Relaxed point defects in InSb (P63mc)

Each is one defect in a periodic cell, named by the atoms that it adds and removes. Nearby atoms may have rearranged, and its site needn't be the most stable one. Unless it was free, the lattice is the bulk crystal's, which may come from another functional.

One interstitial Ga atom (GaIn48Sb48, charge +1), relaxed in r2SCAN+rVV10:
97
Lattice="0 0 15.1479 13.7925 7.9631 0 0 15.9262 0" pbc="T T T"
Ga 13.782 7.962 1.348
Sb 0 2.685 2.817
Sb 4.611 2.664 2.819
Sb 2.311 6.647 2.819
Sb 11.461 6.621 2.83
Sb 6.893 6.655 2.82
Sb 0.008 10.603 2.816
Sb 4.598 10.616 2.822
Sb 9.182 10.635 2.816
Sb 2.326 14.589 2.815
Sb 6.911 14.609 2.818
Sb 11.488 14.604 2.823
Sb 9.206 18.574 2.82
In 2.317 1.344 3.793
In 4.596 5.312 3.78
In 9.131 5.278 3.809
In 0 5.367 3.806
In 2.299 9.293 3.792
In 6.892 9.302 3.79
In 11.457 9.308 3.794
In 4.643 13.252 3.805
In 9.191 13.276 3.794
In 6.896 17.257 3.782
In 11.497 17.253 3.787
In 13.785 21.205 3.789
Sb 2.285 1.318 6.62
Sb 4.58 5.296 6.606
Sb 9.177 5.298 6.629
Sb 2.281 9.284 6.616
Sb 6.891 9.283 6.614
Sb 11.481 9.28 6.619
Sb 4.585 13.261 6.627
Sb 9.182 13.257 6.616
Sb 13.778 13.264 6.628
Sb 6.878 17.243 6.608
Sb 11.485 17.252 6.611
Sb 13.779 21.226 6.615
In 2.296 6.631 7.564
In 6.874 6.63 7.563
In 4.591 10.6 7.561
In 9.189 10.608 7.582
In 13.784 10.608 7.573
In 2.288 14.592 7.572
In 6.893 14.594 7.565
In 11.477 14.599 7.56
In 4.59 18.574 7.571
In 9.182 18.562 7.563
In 13.784 18.575 7.581
In 11.485 22.553 7.57
Sb 0.006 2.662 10.406
Sb 4.608 2.664 10.402
Sb 6.893 6.649 10.389
Sb 11.501 6.643 10.405
Sb 2.317 6.651 10.39
Sb 0.008 10.632 10.412
Sb 4.608 10.615 10.387
Sb 9.212 10.621 10.414
Sb 2.305 14.608 10.405
Sb 6.916 14.611 10.39
Sb 11.494 14.615 10.386
Sb 9.203 18.576 10.389
In 2.302 1.336 11.348
In 0.001 5.33 11.309
In 9.182 5.307 11.307
In 2.302 9.299 11.348
In 6.898 9.296 11.348
In 4.61 13.271 11.309
In 9.2 13.277 11.348
In 4.597 5.315 11.353
In 11.501 9.289 11.368
In 6.897 17.257 11.351
In 11.495 17.259 11.35
In 13.791 21.247 11.364
Sb 9.094 5.25 14.136
Sb 4.666 13.213 14.139
Sb 13.776 13.361 14.14
Sb 2.286 1.318 14.193
Sb 4.567 5.296 14.183
Sb 2.289 9.299 14.176
Sb 6.894 9.271 14.175
Sb 11.499 9.269 14.214
Sb 9.198 13.257 14.176
Sb 6.87 17.232 14.181
Sb 11.474 17.261 14.178
Sb 13.777 21.247 14.21
In 0.004 2.773 15.083
In 6.858 6.629 15.141
In 2.3 6.656 15.141
In 4.602 10.583 15.143
In 9.19 10.606 15.138
In 2.403 14.539 15.083
In 6.917 14.588 15.14
In 11.466 14.617 15.144
In 9.169 18.55 15.142
In 4.592 18.575 15.142
In 13.782 18.577 15.138
In 11.367 22.485 15.1
